Relaxed point defects in Hf3GeO8 (I-42m)

Each is one defect in a periodic cell, named by the atoms that it adds and removes. Nearby atoms may have rearranged, and its site needn't be the most stable one. Unless it was free, the lattice is the bulk crystal's, which may come from another functional.

One interstitial K atom (Ge5Hf15KO40, charge +1), loosely relaxed in r2SCAN:
61
Lattice="7.4758 2.4919 -5.2211 -2.4919 7.4758 -5.2211 7.4758 2.4919 5.2211" pbc="T T T"
Hf 4.985 9.967 -10.436
O 3.988 9.067 -8.757
Hf 4.977 7.5 -7.928
Hf 7.51 10.007 -7.752
O 3.503 6.55 -6.886
O 1.489 8.347 -6.875
O 6.438 8.474 -6.886
O 6.034 6.084 -6.188
O 3.86 8.912 -6.151
O 8.689 9.209 -6.077
Ge 4.981 9.966 -5.259
Ge 5.006 4.99 -5.211
Hf 2.501 7.496 -5.211
Hf 7.255 7.478 -5.233
K 9.966 7.477 -5.193
Ge 9.979 10.181 -5.214
O 8.646 5.745 -4.386
O 11.292 9.21 -4.393
O 6.106 3.94 -4.298
O -1.117 6.028 -4.292
O 3.867 6.058 -4.315
O 6.037 8.894 -4.277
O 8.896 11.114 -4.188
O 3.518 3.463 -3.576
O 1.473 6.504 -3.569
O 6.396 6.489 -3.581
O 3.474 8.476 -3.56
O 8.475 3.397 -3.539
O 11.463 6.609 -3.481
O 8.474 8.346 -3.479
Hf 2.496 4.98 -2.861
Hf 7.481 4.956 -2.707
Hf 4.927 7.459 -2.589
Hf 7.457 9.911 -2.626
Hf 4.946 2.448 -2.528
Hf 9.965 7.473 -2.318
O 6.013 3.99 -1.671
O 1.02 4.085 -1.723
O 10.965 4.112 -1.659
O 3.959 5.888 -1.722
O 8.951 5.909 -1.659
O 5.976 8.915 -1.66
O 1.428 1.291 -1.01
O 6.418 6.379 -0.965
O 3.545 8.683 -1.011
O 3.756 3.254 -0.863
O 8.589 3.548 -0.932
O 11.33 6.455 -0.89
O 8.601 8.495 -0.887
Ge 2.477 2.278 0.008
Hf 5.206 4.98 -0.013
Hf 9.96 4.96 0.009
Ge 7.452 7.465 0.014
O 6.42 3.564 0.944
O 8.595 6.398 0.908
O 3.565 1.345 1.027
O 6.069 5.973 1.638
O 8.988 3.983 1.661
Hf 5.001 2.546 2.591
Hf 7.533 4.999 2.633
O 6.478 3.548 3.56

One interstitial K atom (Ge5Hf15KO40, charge -1), loosely relaxed in r2SCAN:
61
Lattice="7.4758 2.4919 -5.2211 -2.4919 7.4758 -5.2211 7.4758 2.4919 5.2211" pbc="T T T"
O 3.964 8.999 -8.796
Hf 4.97 7.312 -8.072
Hf 7.411 9.887 -7.666
O 1.374 8.323 -6.783
O 5.999 8.552 -6.838
O 5.961 6.075 -6.284
O 3.599 8.961 -6.062
O 8.031 9.125 -5.902
Ge 9.94 10.31 -5.389
Ge 5.006 4.947 -5.253
Hf 7.136 7.499 -5.275
Ge 4.937 9.884 -5.335
Hf 2.43 7.457 -5.163
K 9.937 7.754 -5.209
O 6.237 4.017 -4.387
O 3.795 5.991 -4.434
O 8.737 5.882 -4.291
O -0.999 6.059 -4.214
O 5.894 8.864 -4.195
O 8.836 11.139 -4.086
O 3.691 3.497 -3.65
O 6.331 6.484 -3.581
O 8.472 3.425 -3.492
O 11.459 6.631 -3.529
O 3.425 8.388 -3.505
O 1.513 6.503 -3.403
O 8.407 8.312 -3.397
Hf 2.616 4.923 -2.853
Hf 7.449 4.982 -2.702
Hf 7.482 9.926 -2.684
Hf 4.937 2.322 -2.501
Hf 4.969 7.567 -2.527
Hf 9.906 7.394 -2.346
O 5.992 3.947 -1.751
O 4.06 5.896 -1.821
O 10.897 9.049 -1.813
O 1.006 4.17 -1.697
O 9.02 5.803 -1.651
O 11.059 3.972 -1.591
O 6.111 8.948 -1.575
O 3.701 8.885 -1.07
O 3.626 3.381 -0.964
O 6.56 6.329 -1.001
O 11.382 6.382 -0.965
O 1.391 1.429 -0.938
O 8.526 3.577 -0.888
O 8.689 8.377 -0.787
Hf 0.065 0.04 0.021
Hf 9.995 4.899 0.032
Hf 5.249 4.964 -0.026
Ge 2.496 2.399 0.059
Ge 7.491 7.378 0.117
O 4.334 6.636 0.618
O 6.364 3.461 0.918
O 8.779 6.403 0.926
O 3.579 1.41 1.038
O 6.378 5.983 1.552
O 8.969 3.978 1.662
Hf 5.037 2.554 2.571
Hf 7.637 5.011 2.711
O 6.492 3.625 3.508

One interstitial K atom (Ge5Hf15KO40, charge -3), loosely relaxed in r2SCAN:
61
Lattice="7.4758 2.4919 -5.2211 -2.4919 7.4758 -5.2211 7.4758 2.4919 5.2211" pbc="T T T"
Hf 4.939 9.935 -10.294
O 4.023 8.93 -8.61
Hf 5.082 7.3 -7.985
Hf 7.373 9.96 -7.667
O 3.5 6.603 -6.874
O 1.342 8.479 -6.895
O 8.315 8.377 -6.653
O 5.915 8.748 -6.662
O 6.473 6.313 -6.587
O 3.536 9.086 -5.975
Hf 7.078 7.583 -5.226
Ge 9.936 10.213 -5.236
Ge 4.941 4.996 -5.124
K 9.963 7.604 -5.131
Hf 2.348 7.665 -5.149
O 8.559 5.791 -4.495
O 11.691 9.142 -4.452
O -1.096 6.006 -4.18
O 3.601 6.305 -4.191
O 5.878 8.921 -4.169
O 6.133 3.753 -4.141
O 1.287 6.674 -3.661
O 3.623 3.738 -3.568
O 6.24 6.485 -3.632
O 8.4 8.375 -3.477
O 8.438 3.411 -3.433
O 11.514 6.759 -3.411
O 3.312 8.583 -3.444
Hf 2.377 5.155 -2.864
Hf 7.446 5.052 -2.809
Hf 4.766 7.508 -2.588
Hf 5.001 2.542 -2.543
Hf 7.365 9.857 -2.523
Hf 9.962 7.493 -2.244
O 1.672 3.465 -1.757
O 3.952 5.898 -1.725
O 8.912 5.9 -1.731
O 11.016 3.905 -1.585
O 6.235 3.966 -1.602
O 5.979 8.8 -1.578
O 11.181 6.316 -0.977
O 6.469 6.369 -1.042
O 3.625 8.755 -0.955
O 1.413 1.098 -0.87
O 8.542 8.538 -0.91
O 3.989 3.402 -0.765
O 8.733 3.567 -0.749
Ge 2.451 2.449 -0.279
Ge 7.43 2.503 -0.136
Hf 5.253 4.977 -0.006
Ge 7.41 7.452 0.012
Hf 10.011 4.984 0.087
O 8.724 6.542 0.862
O 3.452 1.599 0.99
O 6.493 3.584 1.019
O 11.548 3.996 1.009
O 6.383 5.978 1.474
O 9.078 3.953 1.73
Hf 4.894 2.625 2.681
Hf 7.562 4.907 2.692
O 6.427 3.588 3.641

One interstitial K atom (Ge5Hf15KO40, charge -2, atomic moments summing to 0.8 μB), loosely relaxed in r2SCAN:
61
Lattice="7.4758 2.4919 -5.2211 -2.4919 7.4758 -5.2211 7.4758 2.4919 5.2211" pbc="T T T"
Hf 4.947 9.918 -10.33
O 4.027 8.943 -8.639
Hf 5.068 7.297 -7.986
Hf 7.371 9.946 -7.698
O 3.501 6.62 -6.88
O 1.38 8.445 -6.941
O 8.294 8.329 -6.667
O 5.924 8.74 -6.632
O 6.354 6.219 -6.495
O 3.534 9.118 -5.994
Ge 4.973 9.934 -5.348
Ge 9.874 10.254 -5.254
Hf 7.064 7.521 -5.223
Hf 2.348 7.667 -5.191
K 9.96 7.649 -5.134
Ge 4.795 4.877 -4.937
O 8.58 5.816 -4.469
O 11.697 9.127 -4.462
O 3.649 6.237 -4.288
O 6.145 3.81 -4.231
O 5.9 8.903 -4.151
O -1.048 6.02 -4.135
O 3.707 3.832 -3.577
O 6.24 6.456 -3.602
O 1.375 6.709 -3.619
O 3.347 8.55 -3.485
O 8.414 3.401 -3.446
O 11.489 6.712 -3.4
O 8.413 8.381 -3.44
Hf 7.487 5.052 -2.765
Hf 2.367 5.161 -2.824
Hf 4.8 7.518 -2.576
Hf 5.005 2.523 -2.534
Hf 7.359 9.852 -2.507
Hf 9.962 7.528 -2.276
O 1.656 3.459 -1.753
O 6.133 4.036 -1.69
O 3.925 5.948 -1.742
O 8.974 5.915 -1.708
O 10.993 3.934 -1.599
O 5.964 8.804 -1.542
O 6.509 6.364 -1.01
O 3.592 8.748 -0.967
O 1.426 1.106 -0.872
O 11.235 6.392 -0.905
O 8.541 8.538 -0.88
O 3.959 3.41 -0.77
O 8.665 3.61 -0.804
Ge 2.432 2.479 -0.26
Hf 5.267 4.973 -0.006
Ge 7.43 7.451 0.05
Hf 9.964 4.985 0.062
O 8.739 6.542 0.898
O 3.453 1.572 0.961
O 6.505 3.576 0.977
O 11.554 4.085 0.965
O 6.376 5.973 1.51
O 9.088 3.948 1.705
Hf 4.915 2.59 2.646
Hf 7.555 4.894 2.693
O 6.449 3.539 3.594

One interstitial K atom (Ge5Hf15KO40, atomic moments summing to 0.9 μB), loosely relaxed in r2SCAN:
61
Lattice="7.4758 2.4919 -5.2211 -2.4919 7.4758 -5.2211 7.4758 2.4919 5.2211" pbc="T T T"
O 4.03 9.058 -8.734
Hf 4.94 7.367 -8.033
Hf 7.407 9.887 -7.725
O 6.177 8.475 -6.87
O 1.436 8.348 -6.824
O 5.999 6.052 -6.253
O 3.694 8.96 -6.075
O 8.192 9.162 -5.926
Ge 9.807 10.274 -5.495
Hf 7.181 7.486 -5.266
Ge 4.941 9.933 -5.271
Hf 7.509 2.513 -5.195
Ge 5.007 4.954 -5.241
Hf 2.465 7.479 -5.168
K 9.938 7.691 -5.191
O 11.625 9.199 -4.546
O 3.813 5.993 -4.392
O 6.169 3.969 -4.34
O 8.693 5.847 -4.342
O -1.007 6.082 -4.241
O 5.937 8.864 -4.221
O 8.919 11.098 -4.159
O 3.615 3.444 -3.627
O 6.344 6.475 -3.597
O 8.479 3.439 -3.516
O 11.459 6.638 -3.51
O 3.444 8.426 -3.515
O 1.514 6.509 -3.436
O 8.424 8.31 -3.398
Hf 2.588 4.925 -2.85
Hf 7.456 4.979 -2.702
Hf 4.957 7.529 -2.553
Hf 7.484 9.911 -2.635
Hf 4.979 2.377 -2.511
Hf 9.924 7.423 -2.32
O 4.026 5.894 -1.788
O 5.995 3.986 -1.707
O 1.01 4.135 -1.715
O 9.021 5.813 -1.659
O 10.925 9.042 -1.734
O 11.084 3.944 -1.585
O 6.054 8.934 -1.598
O 1.411 1.372 -0.974
O 6.519 6.367 -0.996
O 3.627 8.818 -1.022
O 3.647 3.368 -0.944
O 8.55 3.544 -0.906
O 11.38 6.377 -0.944
O 8.658 8.432 -0.812
Ge 2.482 2.367 0.029
Hf 9.985 4.909 0.023
Hf 5.211 5.024 -0.021
Ge 7.484 7.417 0.087
O 6.383 3.533 0.947
O 8.716 6.39 0.915
O 3.575 1.406 1.031
O 6.27 6.002 1.569
O 9.006 3.97 1.664
Hf 5.031 2.566 2.576
Hf 7.6 4.999 2.668
O 6.508 3.58 3.527
